Relaxed structures from a DFT study of interstitial H near the interface of Al2O3 on As-terminated In0.5Ga0.5As(001)

They can include metastable forms and reference structures, such as a clean host or a free molecule. Learned potentials proposed many of the starting structures, and made any amorphous part.

A periodic cell (Al58As56Ga24H5In24O81, charge -1), relaxed in r2SCAN:
248
Lattice="11.849 0 0 0 11.7451 0 -0.5169 -0.4714 31.2563" pbc="T T T"
As 0.949 0.78 0.232
As 4.119 4.772 0.246
As 7.81 1.959 0.262
H 5.249 5.784 0.347
As 8.106 7.782 0.274
As 10.963 5.157 0.472
As 0.949 6.864 0.535
As 3.51 9.436 0.652
As 9.59 9.738 0.657
In 0.047 2.871 1.504
In 5.827 8.78 1.566
Ga 2.696 11.555 1.61
In 5.709 3 1.669
Ga 8.476 0.015 1.767
Ga 9.062 6.064 1.847
In 11.72 8.778 1.945
Ga 2.703 5.86 1.968
As 4.126 1.382 3.047
As 10.11 1.477 3.032
As 7.446 4.476 3.06
As 4.265 7.291 3.242
As 1.471 4.209 3.301
As 7.268 10.198 3.265
As 1.456 10.261 3.349
As 10.186 7.374 3.534
Ga 8.736 2.897 4.538
In 11.609 0.008 4.649
In 5.684 -0.01 4.654
Ga 2.875 2.801 4.693
In 5.807 5.779 4.686
Ga 2.849 8.729 4.701
In 11.758 5.712 4.778
Ga 8.687 8.811 4.803
As 1.447 1.379 6.147
As 7.369 1.436 6.067
As 4.225 4.279 6.156
As 10.053 4.291 6.151
As 1.493 7.253 6.17
As 7.336 7.282 6.195
As 4.165 10.229 6.173
As 10.089 10.271 6.193
Ga 2.784 -0.088 7.633
Ga 8.706 -0.018 7.594
In 5.804 2.833 7.64
In 11.697 2.85 7.606
Ga 2.84 5.765 7.593
Ga 8.714 5.801 7.614
In 11.7 8.731 7.606
In 5.752 8.76 7.656
As 4.178 1.367 9.097
As 10.088 1.393 9.072
As 1.448 4.333 9.062
As 7.363 4.343 9.104
As 4.164 7.231 9.073
As 10.082 7.266 9.079
As 1.438 10.185 9.104
As 7.372 10.246 9.082
In -0.175 -0.083 10.546
Ga 2.805 2.859 10.522
Ga 8.747 2.868 10.523
In 11.656 5.758 10.534
Ga 2.793 8.668 10.537
Ga 8.722 8.761 10.547
In 5.782 -0.08 10.597
In 5.729 5.784 10.578
As 1.41 1.432 11.979
As 7.393 1.452 12.017
As 10.105 4.258 12.036
As 1.39 7.216 11.996
As 7.336 7.276 11.997
As 4.207 10.096 11.977
As 10.1 10.21 12.039
As 4.148 4.284 12.051
Ga 2.811 -0.118 13.283
Ga 8.681 5.751 13.392
Ga 8.78 0.021 13.476
Ga 2.69 5.711 13.469
In -0.171 8.69 13.497
In -0.15 2.83 13.592
In 5.813 2.88 13.552
In 5.776 8.685 13.584
As 4.157 1.275 14.768
As 1.447 10.285 14.793
As 4.026 7.157 14.905
As 9.988 7.177 14.862
As 7.434 10.311 14.882
As 7.34 4.458 15.037
As 10.14 1.378 15.134
As 1.407 4.285 15.124
Ga 2.869 8.893 16.249
Ga 8.8 8.815 16.307
In 5.638 -0.169 16.36
Ga 2.804 2.554 16.388
Ga 8.708 2.964 16.459
In 5.526 5.755 16.546
In 11.538 5.81 16.468
In -0.074 -0.206 16.59
As 0.779 7.998 17.474
As 6.6 7.995 17.489
H 8.427 0.359 17.718
As 4.589 3.553 17.705
As 2.134 0.603 17.752
As 7.32 1.397 17.754
As 4.684 9.623 17.841
As 10.669 9.491 17.911
As 9.993 4.514 18.205
H 1.111 7.718 18.926
Al 3.03 3.945 19.4
O 9.596 -0.262 19.697
O 1.424 4.661 19.694
Al -0.146 3.739 19.8
O 6.877 5.892 19.783
O -0.001 1.944 19.933
Al 8.632 5.707 19.947
Al 6.92 7.837 19.887
Al 1.585 1.05 20.058
Al 7.45 1.74 20.195
O 6.936 9.606 20.171
O 4.516 0.334 20.316
O 8.779 7.479 20.366
Al 10.403 1.024 20.463
O 9.133 2.31 20.483
O 3.828 5.164 20.517
Al 8.333 10.657 20.495
O 2.765 2.483 20.558
Al 5.63 10.809 20.626
O 6.071 2.78 20.698
Al 4.481 1.94 20.785
Al 5.48 5.737 20.847
O 7.128 0.155 20.931
Al 2.137 5.845 20.994
O 5.461 7.505 21.063
O 1.168 -0.129 21.267
O 2.644 7.521 21.376
O 11.135 3.917 21.484
O 0.398 6.393 21.547
O 8.719 4.955 21.571
Al 9.845 8.227 21.642
O -0.307 8.882 21.809
O 9.124 9.85 21.851
Al 9.336 3.324 21.951
Al 4.152 8.298 22.003
O 4.74 10.015 22.009
O 10.528 0.669 22.227
O 6.227 5.118 22.374
Al 1.085 7.846 22.361
Al 0.641 10.396 22.355
O 4.389 2.66 22.492
Al 6.171 3.322 22.456
O 1.998 4.783 22.46
O 7.788 2.54 22.612
Al 0.183 4.981 22.569
Al 2.721 3.244 22.799
Al 7.914 5.877 22.919
O 9.276 7.152 22.969
O 1.922 9.384 23.02
Al 9.718 10.814 23.21
Al 11.433 1.791 23.281
O 1.233 2.456 23.262
O 10.139 2.969 23.53
Al 4.784 10.96 23.573
O 5.877 0.74 23.701
O 4.103 7.681 23.701
O 11.391 10.672 23.811
O 8.462 0.019 23.98
Al 7.459 1.478 24.01
O 3.527 0.487 24.112
O 1.235 7.266 24.055
O 7.082 7.047 24.201
O 6.12 3.126 24.304
O 11.442 5.141 24.253
Al 4.632 1.912 24.439
O 8.313 4.817 24.359
O 6.125 10.014 24.37
O 9.031 9.438 24.495
O 3.22 3.285 24.618
Al 8.794 7.713 24.609
Al 2.565 8.533 24.553
Al 9.978 4.194 24.824
Al 5.389 7.131 24.772
O 3.75 9.93 24.831
O 0.025 1.316 24.925
Al 7.707 10.458 24.966
Al 1.5 2.356 25.198
Al 6.71 4.57 25.151
O 5.134 5.43 25.273
Al 0.804 6.037 25.28
Al -0.157 -0.331 25.389
Al 2.999 -0.339 25.662
O 7.831 1.576 25.827
Al 3.602 4.591 25.825
O 2.465 5.868 25.916
O 1.331 10.704 25.947
O 9.524 6.989 25.965
Al 5.307 9.795 25.979
O 9.952 3.284 26.245
O 0.973 3.649 26.231
O 2.442 1.266 26.261
O 4.92 1.936 26.256
O 5.301 8.033 26.305
O 2.21 8.404 26.313
O 10.304 0.026 26.472
Al 9.491 1.685 26.63
O 7.101 10.176 26.592
Al 6.531 2.27 26.799
O 6.82 4.032 26.798
O 0.279 6.668 26.851
O 4.402 11.06 26.859
Al 10.576 7.469 27.253
O 11.108 9.191 27.271
Al 1.1 9.514 27.344
O 3.519 3.822 27.443
Al 3.45 2.014 27.522
Al 2.079 6.942 27.457
Al 0.928 3.575 27.975
Al 5.156 7.533 28.038
Al 10.576 10.779 27.964
O 3.749 6.471 28.255
Al 7.648 9.924 28.263
O 9.281 1.812 28.384
Al 6.713 4.746 28.419
O 6.527 6.485 28.436
O 8.327 8.367 28.42
O 0.41 11.079 28.387
O 6.821 1.957 28.474
O 1.788 2.084 28.583
Al 4.703 11.159 28.625
O 1.571 5.166 28.728
O 1.73 8.396 28.657
O 9.004 11.014 28.722
O 11.221 3.949 28.768
O 10.306 6.674 28.845
O 4.661 9.083 28.767
O 4.372 1.271 28.885
Al 3.503 4.831 28.975
O 8.371 4.817 28.992
O 6.5 11.101 28.994
Al 8.402 6.755 29.119
O 2.921 10.97 29.137
Al 7.936 0.711 29.19
Al 9.561 3.43 29.195
Al 1.518 0.414 29.316
O 5.345 4.013 29.254
Al -0.227 5.572 29.493
Al 3.023 9.217 29.567
Al 5.572 2.273 29.719
H 9.502 9.466 30.488
H 9.318 2.827 30.654

A periodic cell (Al58As56Ga24H5In24O81, charge -1), relaxed in r2SCAN:
248
Lattice="11.849 0 0 0 11.7451 0 -0.5169 -0.4714 31.2563" pbc="T T T"
As 4.204 4.68 0.126
As 0.976 0.701 0.254
As 8.087 1.9 0.347
H 5.309 5.713 0.29
As 8.189 7.699 0.272
As 10.707 4.792 0.399
As 0.743 6.44 0.5
As 3.553 9.355 0.601
As 9.694 9.634 0.659
In 5.876 8.694 1.522
In -0.023 2.706 1.585
In 5.864 2.839 1.574
Ga 2.725 11.447 1.606
Ga 8.606 11.661 1.76
Ga 2.716 5.644 1.89
Ga 9.064 5.893 1.861
In 11.782 8.549 1.884
As 4.194 1.295 2.99
As 7.441 4.36 3.088
As 10.156 1.313 3.158
As 4.254 7.162 3.155
As 7.319 10.114 3.23
As 1.479 4.072 3.293
As 1.468 10.095 3.302
As 10.201 7.245 3.516
Ga 8.752 2.79 4.566
In 5.723 11.636 4.622
Ga 2.924 2.691 4.661
In 5.783 5.679 4.659
Ga 2.878 8.602 4.662
In 11.676 11.576 4.692
In -0.063 5.609 4.77
Ga 8.711 8.705 4.772
As 1.502 1.266 6.137
As 7.377 1.333 6.083
As 4.19 10.125 6.137
As 4.231 4.182 6.157
As 10.079 4.197 6.155
As 1.516 7.156 6.165
As 7.34 7.183 6.163
As 10.098 10.142 6.211
In -0.118 2.744 7.587
In 5.816 2.744 7.642
Ga 2.851 5.672 7.595
Ga 8.727 5.717 7.598
In -0.126 8.622 7.616
In 5.774 8.669 7.635
Ga 2.826 11.555 7.626
Ga 8.723 11.628 7.596
As 4.194 1.28 9.107
As 10.108 1.309 9.067
As 1.456 4.243 9.065
As 7.375 4.266 9.1
As 4.177 7.155 9.069
As 10.088 7.175 9.087
As 1.458 10.101 9.102
As 7.379 10.158 9.086
In -0.153 -0.159 10.544
Ga 2.818 2.78 10.526
Ga 8.765 2.797 10.517
In 11.667 5.675 10.541
Ga 2.811 8.595 10.54
Ga 8.734 8.685 10.55
In 5.8 -0.158 10.606
In 5.744 5.713 10.575
As 1.415 1.367 11.99
As 7.404 1.392 12.021
As 1.397 7.149 12.003
As 7.339 7.212 12.007
As 4.213 10.033 11.994
As 10.108 10.149 12.041
As 4.155 4.222 12.054
As 10.108 4.19 12.051
Ga 2.82 -0.171 13.299
Ga 8.687 5.697 13.402
Ga 8.793 -0.032 13.481
Ga 2.701 5.651 13.479
In -0.16 8.637 13.501
In -0.142 2.77 13.605
In 5.822 2.826 13.554
In 5.783 8.626 13.597
As 4.158 1.239 14.788
As 1.445 10.243 14.81
As 4.03 7.1 14.926
As 9.991 7.134 14.869
As 7.439 10.268 14.89
As 1.405 4.238 15.142
As 7.336 4.413 15.053
As 10.142 1.333 15.156
Ga 8.805 8.775 16.314
Ga 2.87 8.85 16.253
In 5.645 -0.207 16.368
Ga 2.798 2.514 16.41
Ga 8.705 2.928 16.475
In 11.537 5.778 16.484
In -0.071 -0.242 16.617
In 5.538 5.718 16.581
As 0.775 7.967 17.495
As 6.596 7.981 17.507
H 8.42 0.337 17.76
As 2.129 0.584 17.796
As 7.312 1.374 17.778
As 4.561 3.521 17.761
As 4.667 9.598 17.847
As 10.662 9.455 17.929
As 9.966 4.532 18.239
H 1.106 7.68 18.946
Al 2.997 3.983 19.429
O 9.601 -0.223 19.73
O 1.392 4.693 19.724
Al -0.182 3.776 19.843
O 6.861 5.933 19.818
Al 6.905 7.883 19.907
O -0.018 1.988 19.955
Al 8.614 5.744 19.98
Al 1.558 1.085 20.084
Al 7.446 1.781 20.212
O 6.924 9.659 20.184
O 4.527 0.391 20.321
O 8.76 7.522 20.394
Al 10.388 1.074 20.495
O 9.119 2.36 20.518
O 3.803 5.208 20.537
Al 8.326 10.702 20.518
O 2.732 2.53 20.636
O 6.084 2.838 20.711
Al 5.63 10.867 20.665
Al 4.488 2.006 20.766
Al 5.456 5.789 20.87
O 7.13 0.202 20.975
Al 2.111 5.888 21.015
O 5.439 7.559 21.079
O 1.13 -0.089 21.287
O 2.628 7.561 21.404
O 11.114 3.92 21.552
O 8.712 4.998 21.61
O 0.37 6.444 21.551
Al 9.83 8.276 21.663
O -0.324 8.932 21.843
O 9.111 9.9 21.881
Al 9.313 3.361 22.007
Al 4.136 8.354 22.024
O 4.727 10.075 22.037
O 10.487 0.753 22.266
O 6.21 5.176 22.395
Al 1.068 7.891 22.38
Al 0.627 10.441 22.383
O 4.394 2.707 22.491
Al 6.158 3.381 22.476
O 1.953 4.805 22.466
O 7.77 2.589 22.643
Al 0.149 5.047 22.587
Al 2.687 3.245 22.725
Al 7.893 5.932 22.943
O 9.263 7.203 22.989
O 1.915 9.434 23.036
Al 9.7 10.868 23.24
Al 11.394 1.861 23.321
O 1.214 2.455 23.266
O 10.087 3.022 23.644
Al 4.771 11.016 23.611
O 4.097 7.747 23.727
O 5.859 0.795 23.759
O 11.382 10.754 23.832
O 8.446 0.072 24.014
Al 7.439 1.53 24.03
O 3.512 0.559 24.124
O 1.219 7.307 24.061
O 7.072 7.107 24.215
O 6.105 3.197 24.325
O 11.38 5.232 24.253
O 8.293 4.883 24.398
O 6.109 10.059 24.4
Al 4.606 1.996 24.45
O 9.02 9.491 24.526
O 3.188 3.35 24.577
Al 8.781 7.765 24.625
Al 2.56 8.589 24.561
Al 5.385 7.199 24.801
Al 9.948 4.304 24.879
O 3.74 10.005 24.872
O -0.041 1.423 24.989
Al 7.687 10.507 24.988
Al 1.487 2.444 25.175
Al 6.697 4.628 25.207
O 5.125 5.49 25.306
Al 0.802 6.052 25.287
Al -0.161 -0.25 25.409
Al 2.993 -0.243 25.683
O 7.83 1.669 25.83
Al 3.57 4.654 25.778
O 2.48 5.969 25.88
O 9.53 7.028 25.97
Al 5.295 9.878 26.032
O 1.331 10.803 25.954
O 0.863 3.796 26.107
O 2.422 1.371 26.263
O 4.879 2.103 26.283
O 5.348 8.107 26.324
O 2.193 8.499 26.306
O 9.843 3.444 26.41
O 10.281 0.075 26.481
Al 9.457 1.681 26.622
O 7.084 10.301 26.621
Al 6.512 2.366 26.816
O 6.889 4.099 26.839
O 0.284 6.743 26.836
O 4.409 11.197 26.879
Al 10.6 7.574 27.222
O 11.118 9.288 27.242
Al 1.107 9.61 27.347
O 3.162 3.877 27.371
Al 2.109 7.046 27.436
Al 3.437 2.087 27.564
Al 1.134 3.731 27.864
Al 10.579 10.846 27.99
Al 5.221 7.601 28.062
O 3.782 6.585 28.18
Al 9.701 3.746 28.256
Al 7.637 10.039 28.291
O 9.322 1.98 28.378
O 8.329 8.48 28.387
O 0.416 11.159 28.385
O 6.821 1.979 28.459
O 6.555 6.538 28.546
O 1.765 2.149 28.591
O 11.367 4.142 28.612
Al 6.764 4.766 28.566
O 1.747 8.498 28.649
Al 4.729 -0.406 28.659
O 8.549 5.016 28.67
O 1.632 5.398 28.668
O 4.699 9.165 28.736
O 9.007 11.137 28.723
O 5.107 4.133 28.817
O 10.382 6.841 28.841
O 4.414 1.431 28.941
Al 3.504 4.959 28.875
Al 8.435 6.863 29.063
O 6.501 11.187 29.053
Al 7.939 0.816 29.248
O 2.955 11.075 29.155
Al 1.515 0.491 29.345
Al -0.106 5.748 29.35
Al 3.075 9.304 29.54
Al 5.631 2.608 29.686
H 6.895 3.785 30.154
H 9.559 9.401 30.48

A periodic cell (Al58As56Ga24H5In24O81, charge +1), relaxed in r2SCAN:
248
Lattice="11.849 0 0 0 11.7451 0 -0.5169 -0.4714 31.2563" pbc="T T T"
As 0.936 0.658 0.189
As 7.954 2.093 0.214
As 4.154 4.732 0.186
As 8.099 7.766 0.234
H 5.26 5.756 0.382
As 0.703 6.576 0.423
As 3.461 9.339 0.618
As 9.595 9.719 0.622
As 10.767 4.893 0.825
In 5.765 8.737 1.594
Ga 2.671 11.451 1.612
Ga 8.512 0.027 1.726
In 0.082 2.596 1.652
In 5.724 2.959 1.665
Ga 2.64 5.74 1.87
In 11.691 8.654 1.877
Ga 8.873 6.082 1.955
As 4.107 1.323 2.999
As 10.071 1.383 3.125
As 7.369 4.432 3.128
As 4.173 7.199 3.196
As 7.255 10.2 3.204
As 1.434 4.157 3.294
As 1.397 10.151 3.315
As 10.153 7.347 3.544
In 5.651 -0.06 4.645
Ga 8.697 2.855 4.598
Ga 2.856 2.742 4.685
In 5.702 5.736 4.721
Ga 2.804 8.656 4.693
In 11.587 11.628 4.698
In 11.714 5.664 4.806
Ga 8.647 8.796 4.798
As 1.424 1.317 6.128
As 7.32 1.382 6.078
As 4.128 10.169 6.145
As 4.167 4.212 6.179
As 10.022 4.245 6.173
As 1.454 7.202 6.179
As 7.283 7.252 6.166
As 10.038 10.205 6.232
Ga 8.664 -0.06 7.622
In 11.68 2.791 7.618
Ga 2.791 5.714 7.619
Ga 8.666 5.774 7.616
In 11.665 8.67 7.643
Ga 2.763 11.604 7.632
In 5.766 2.782 7.666
In 5.715 8.723 7.663
As 4.142 1.313 9.107
As 10.059 1.351 9.078
As 1.407 4.285 9.079
As 7.326 4.311 9.103
As 4.129 7.19 9.073
As 10.036 7.216 9.094
As 1.41 10.146 9.104
As 7.33 10.205 9.095
Ga 2.777 2.815 10.538
Ga 8.719 2.839 10.53
Ga 2.764 8.631 10.549
In 5.748 -0.12 10.624
In 11.649 -0.121 10.56
In 11.619 5.717 10.559
In 5.696 5.751 10.591
Ga 8.686 8.726 10.565
As 1.382 1.395 11.992
As 7.365 1.423 12.022
As 1.36 7.185 12.006
As 7.3 7.243 12.01
As 4.173 10.056 11.998
As 10.072 10.174 12.047
As 10.07 4.22 12.055
As 4.119 4.25 12.06
Ga 2.784 -0.149 13.305
Ga 8.652 5.727 13.407
Ga 8.756 -0.007 13.483
Ga 2.667 5.683 13.484
In -0.193 8.666 13.516
In -0.17 2.799 13.607
In 5.791 2.854 13.563
In 5.745 8.649 13.608
As 4.132 1.255 14.782
As 1.423 10.262 14.822
As 4 7.121 14.937
As 9.964 7.152 14.873
As 7.409 10.284 14.889
As 10.124 1.346 15.143
As 1.385 4.261 15.138
As 7.315 4.434 15.054
Ga 8.779 8.793 16.315
Ga 2.843 8.866 16.277
In 5.616 -0.194 16.364
Ga 2.777 2.532 16.402
Ga 8.696 2.938 16.456
In 11.523 5.796 16.48
In -0.095 -0.225 16.622
In 5.513 5.726 16.581
As 0.75 7.982 17.502
As 6.579 7.981 17.501
H 8.417 0.331 17.716
As 7.313 1.372 17.747
As 2.123 0.594 17.779
As 4.559 3.512 17.752
As 10.636 9.47 17.931
As 4.666 9.611 17.864
As 9.984 4.51 18.227
H 1.075 7.689 18.954
Al 3.002 3.965 19.426
O 9.6 -0.236 19.721
O 1.401 4.676 19.739
Al -0.17 3.756 19.843
O 6.873 5.901 19.807
Al 8.63 5.715 19.946
Al 6.915 7.851 19.892
O -0.003 1.968 19.952
Al 1.576 1.068 20.072
Al 7.461 1.753 20.17
O 6.936 9.621 20.174
O 4.509 0.369 20.304
O 8.771 7.489 20.38
Al 10.4 1.056 20.474
O 9.132 2.34 20.499
O 3.817 5.173 20.549
Al 8.326 10.676 20.497
Al 5.616 10.83 20.592
Al 4.5 1.983 20.741
O 2.738 2.517 20.661
O 6.1 2.811 20.691
O 7.12 0.176 20.929
Al 5.472 5.754 20.86
Al 2.126 5.851 21.029
O 5.452 7.521 21.074
O 1.153 -0.107 21.275
O 2.629 7.526 21.404
O 11.146 3.874 21.573
O 8.74 4.964 21.577
O 0.382 6.399 21.594
Al 9.85 8.251 21.63
O -0.301 8.902 21.829
O 9.131 9.875 21.857
Al 9.337 3.331 21.988
Al 4.142 8.325 21.993
O 4.73 10.043 21.994
O 10.5 0.741 22.256
Al 0.664 10.407 22.35
Al 6.183 3.34 22.444
O 6.24 5.141 22.393
Al 1.076 7.857 22.388
O 4.42 2.662 22.489
O 1.985 4.767 22.488
O 7.798 2.561 22.625
Al 0.188 4.993 22.615
Al 2.708 3.193 22.702
Al 7.927 5.909 22.889
O 9.293 7.167 22.962
O 1.935 9.4 23.027
Al 9.75 10.863 23.183
Al 11.414 1.844 23.316
O 1.242 2.417 23.298
O 10.103 3.001 23.647
Al 4.8 10.982 23.554
O 5.898 0.748 23.732
O 4.103 7.722 23.704
O 11.422 10.739 23.798
O 8.482 0.022 23.985
Al 7.483 1.478 23.983
O 3.539 0.518 24.099
O 1.223 7.304 24.099
O 7.098 7.063 24.211
O 6.12 3.16 24.299
O -0.395 5.17 24.309
O 6.141 10.003 24.344
Al 4.64 1.948 24.406
O 8.319 4.864 24.355
Al 2.587 8.571 24.546
O 9.07 9.437 24.513
O 3.219 3.299 24.602
Al 8.82 7.718 24.595
Al 5.402 7.192 24.762
O 3.774 9.97 24.837
Al 9.959 4.302 24.855
Al 7.725 10.445 24.928
O -0.049 1.411 25.011
Al 6.686 4.641 25.079
Al 1.528 2.396 25.197
O 5.121 5.488 25.254
Al 0.816 6.077 25.328
Al -0.119 -0.288 25.375
Al 3.029 -0.294 25.651
O 7.922 1.668 25.774
Al 3.612 4.613 25.783
O 2.48 5.896 25.937
O 9.591 6.963 25.931
O 1.365 10.737 25.922
Al 5.33 9.853 25.966
O 4.955 1.966 26.238
O 0.98 3.68 26.248
O 2.461 1.302 26.272
O 5.346 8.093 26.3
O 2.24 8.43 26.308
O 9.88 3.458 26.4
O 10.329 0.014 26.46
Al 9.559 1.652 26.545
O 7.12 10.269 26.57
Al 6.576 2.331 26.722
O 6.848 4.097 26.728
O 4.423 11.109 26.864
O 0.3 6.669 26.959
Al 10.58 7.558 27.221
O 11.165 9.238 27.254
Al 1.156 9.551 27.33
O 3.537 3.849 27.43
Al 3.526 2.032 27.505
Al 2.195 6.984 27.456
Al 1.111 3.637 27.983
Al 5.243 7.614 28.029
Al 10.641 10.816 27.972
Al 9.712 3.705 28.207
O 3.869 6.521 28.232
Al 7.701 10.031 28.231
O 9.409 1.933 28.321
Al 6.785 4.825 28.331
O 8.406 8.472 28.349
O 6.922 2.026 28.393
O 6.626 6.565 28.407
O 0.483 11.115 28.364
O 1.865 2.122 28.617
Al 4.77 11.219 28.624
O 11.348 4.119 28.695
O 1.717 5.273 28.688
O 1.798 8.431 28.651
O 9.068 11.115 28.706
O 8.494 4.88 28.768
O 10.326 6.766 28.815
O 4.733 9.148 28.773
O 4.469 1.336 28.88
Al 3.649 4.88 28.95
O 6.563 11.182 28.993
Al 8.439 6.868 29.069
Al 8.025 0.815 29.172
O 5.446 4.091 29.201
Al -0.035 5.791 29.202
O 2.998 11.028 29.172
Al 1.578 0.447 29.323
Al 3.089 9.266 29.569
Al 5.694 2.345 29.669
H 9.509 9.429 30.449
H 9.701 4.329 30.685

A periodic cell (Al58As56Ga24H5In24O81, charge +1), relaxed in HSE06:
248
Lattice="11.849 0 0 0 11.7451 0 -0.5169 -0.4714 31.2563" pbc="T T T"
As 0.935 0.728 0.203
As 7.693 1.788 0.161
As 4.16 4.707 0.18
As 8.124 7.735 0.265
As 10.671 4.821 0.381
H 5.266 5.728 0.394
As 0.678 6.472 0.463
H 8.502 3.003 0.557
As 3.47 9.33 0.613
As 9.633 9.643 0.671
In 0.011 2.754 1.543
In 5.788 8.695 1.543
Ga 2.645 11.445 1.587
In 5.601 2.983 1.793
Ga 2.632 5.696 1.888
Ga 9.028 5.931 1.851
In 11.741 8.556 1.893
Ga 8.687 11.543 2.02
As 4.076 1.26 3.048
As 10.129 1.415 3.141
As 7.402 4.391 3.102
As 4.192 7.174 3.17
As 1.423 4.109 3.302
As 1.403 10.118 3.299
As 7.203 10.09 3.291
As 10.15 7.266 3.516
Ga 8.682 2.817 4.622
Ga 2.832 2.705 4.707
In 5.715 5.7 4.692
Ga 2.814 8.62 4.684
In 11.611 11.589 4.701
In 5.646 11.658 4.694
In 11.725 5.629 4.793
Ga 8.659 8.694 4.822
As 7.32 1.348 6.104
As 1.414 1.279 6.156
As 4.177 4.186 6.167
As 10.033 4.217 6.175
As 1.456 7.172 6.174
As 7.276 7.184 6.188
As 4.123 10.128 6.164
As 10.047 10.159 6.216
Ga 8.675 -0.108 7.627
In 11.671 2.763 7.63
Ga 2.799 5.687 7.616
Ga 8.676 5.726 7.636
In 11.675 8.64 7.64
In 5.762 2.763 7.673
In 5.718 8.681 7.669
Ga 2.761 11.566 7.655
As 4.149 1.288 9.115
As 10.062 1.315 9.087
As 1.407 4.258 9.078
As 7.323 4.275 9.12
As 4.133 7.159 9.083
As 10.048 7.189 9.098
As 1.403 10.111 9.121
As 7.329 10.166 9.098
Ga 2.779 2.794 10.546
Ga 8.72 2.804 10.542
In 5.756 -0.148 10.624
In 11.652 -0.147 10.572
In 5.7 5.725 10.6
In 11.628 5.693 10.563
Ga 2.769 8.603 10.563
Ga 8.694 8.696 10.573
As 1.38 1.374 11.999
As 7.361 1.394 12.033
As 1.36 7.159 12.019
As 7.298 7.221 12.018
As 4.183 10.036 12.004
As 4.126 4.229 12.069
As 10.079 4.198 12.057
As 10.077 10.152 12.056
Ga 2.793 -0.164 13.31
Ga 8.656 5.705 13.41
Ga 8.76 -0.028 13.495
Ga 2.674 5.663 13.497
In -0.188 8.649 13.522
In -0.166 2.783 13.613
In 5.794 2.833 13.569
In 5.75 8.631 13.615
As 4.136 1.245 14.796
As 1.426 10.246 14.824
As 4.009 7.11 14.948
As 9.969 7.137 14.874
As 7.402 10.267 14.899
As 1.38 4.246 15.147
As 7.312 4.417 15.059
As 10.131 1.335 15.15
Ga 8.782 8.78 16.312
Ga 2.845 8.858 16.284
In 5.619 -0.2 16.372
Ga 2.774 2.523 16.414
Ga 8.703 2.933 16.466
In 11.525 5.791 16.482
In -0.083 -0.231 16.616
In 5.517 5.714 16.587
As 0.739 7.982 17.494
As 6.572 7.977 17.501
H 8.426 0.324 17.722
As 2.135 0.57 17.783
As 7.319 1.362 17.752
As 4.569 3.496 17.76
As 10.641 9.472 17.914
As 4.675 9.602 17.862
As 9.989 4.513 18.232
H 1.06 7.686 18.944
Al 3.011 3.971 19.433
O 9.602 -0.221 19.725
O 1.412 4.68 19.74
Al -0.16 3.76 19.849
O 6.883 5.918 19.817
O 0 1.974 19.949
Al 6.918 7.864 19.894
Al 8.637 5.732 19.953
Al 1.572 1.065 20.073
Al 7.472 1.757 20.174
O 6.942 9.636 20.171
O 4.524 0.379 20.299
O 8.775 7.505 20.386
Al 10.403 1.067 20.481
O 9.138 2.353 20.503
O 3.827 5.185 20.546
Al 8.33 10.691 20.498
Al 5.626 10.843 20.596
Al 4.514 1.993 20.73
O 2.748 2.521 20.666
O 6.113 2.817 20.691
O 7.125 0.185 20.934
Al 5.48 5.769 20.865
Al 2.137 5.861 21.029
O 5.458 7.533 21.078
O 1.127 -0.104 21.274
O 2.637 7.54 21.394
O 11.158 3.876 21.577
O 8.757 4.977 21.579
O 0.398 6.402 21.586
Al 9.836 8.271 21.645
O -0.312 8.901 21.837
O 9.132 9.899 21.863
Al 9.344 3.341 21.993
Al 4.144 8.343 21.988
O 4.736 10.06 21.994
O 10.497 0.759 22.261
Al 6.193 3.345 22.442
O 6.255 5.147 22.393
Al 1.082 7.866 22.374
Al 0.641 10.413 22.351
O 4.434 2.675 22.48
O 1.999 4.777 22.481
O 7.805 2.569 22.629
Al 0.204 4.999 22.611
Al 2.72 3.202 22.678
Al 7.939 5.91 22.89
O 9.264 7.192 22.971
O 1.923 9.414 23.015
Al 9.736 10.881 23.198
Al 11.424 1.867 23.299
O 1.251 2.439 23.275
O 10.111 3.015 23.65
Al 4.799 11.003 23.553
O 5.902 0.768 23.745
O 4.103 7.75 23.697
O 11.406 10.752 23.803
O 8.476 0.04 24.008
Al 7.483 1.501 23.997
O 3.546 0.54 24.089
O 1.243 7.308 24.075
O 7.085 7.034 24.247
O 6.132 3.181 24.301
O -0.392 5.187 24.298
O 6.128 10.023 24.349
Al 4.643 1.97 24.403
O 8.337 4.874 24.35
Al 2.581 8.589 24.531
O 9.04 9.448 24.512
O 3.227 3.315 24.581
Al 8.802 7.727 24.612
Al 5.381 7.205 24.766
O 3.764 9.995 24.825
Al 9.971 4.308 24.862
Al 7.707 10.461 24.936
O -0.024 1.432 24.983
Al 6.683 4.694 25.048
Al 1.541 2.419 25.165
O 5.098 5.501 25.234
Al 0.832 6.09 25.306
Al -0.12 -0.252 25.37
Al 3.023 -0.269 25.635
O 7.914 1.697 25.788
Al 3.596 4.627 25.77
O 2.491 5.929 25.929
O 1.36 10.772 25.918
O 9.579 7.002 25.952
Al 5.309 9.869 25.961
O 2.462 1.328 26.247
O 4.946 2.006 26.236
O 1.008 3.716 26.204
O 5.319 8.114 26.296
O 2.229 8.466 26.288
O 9.877 3.481 26.418
O 10.342 0.074 26.465
Al 9.548 1.697 26.559
O 7.101 10.269 26.575
Al 6.564 2.397 26.7
O 6.833 4.156 26.703
O 4.413 11.138 26.849
O 0.318 6.713 26.904
Al 10.612 7.567 27.218
O 11.158 9.267 27.246
Al 1.147 9.582 27.314
O 3.514 3.876 27.423
Al 2.17 7.024 27.437
Al 3.504 2.058 27.492
Al 1.124 3.673 27.942
Al 5.218 7.652 28.029
Al 10.64 10.842 27.958
O 3.843 6.565 28.237
Al 7.688 10.049 28.233
O 9.377 1.967 28.337
Al 9.703 3.746 28.256
Al 6.771 4.895 28.297
O 6.902 2.092 28.383
O 6.607 6.625 28.407
O 8.403 8.51 28.408
O 0.476 11.14 28.361
O 1.858 2.143 28.587
O 11.365 4.128 28.64
O 1.799 8.478 28.629
Al 4.755 11.248 28.604
O 8.472 4.941 28.734
O 1.706 5.293 28.693
O 9.055 11.147 28.675
O 10.353 6.784 28.813
O 4.729 9.196 28.765
O 4.457 1.371 28.868
Al 3.613 4.923 28.932
O 6.556 11.233 28.976
Al 8.013 0.849 29.098
Al 8.453 6.89 29.076
O 5.431 4.162 29.175
O 2.998 11.066 29.178
Al 1.564 0.476 29.322
Al -0.063 5.756 29.289
Al 5.647 2.429 29.616
Al 3.079 9.302 29.561
H 9.428 9.554 30.51
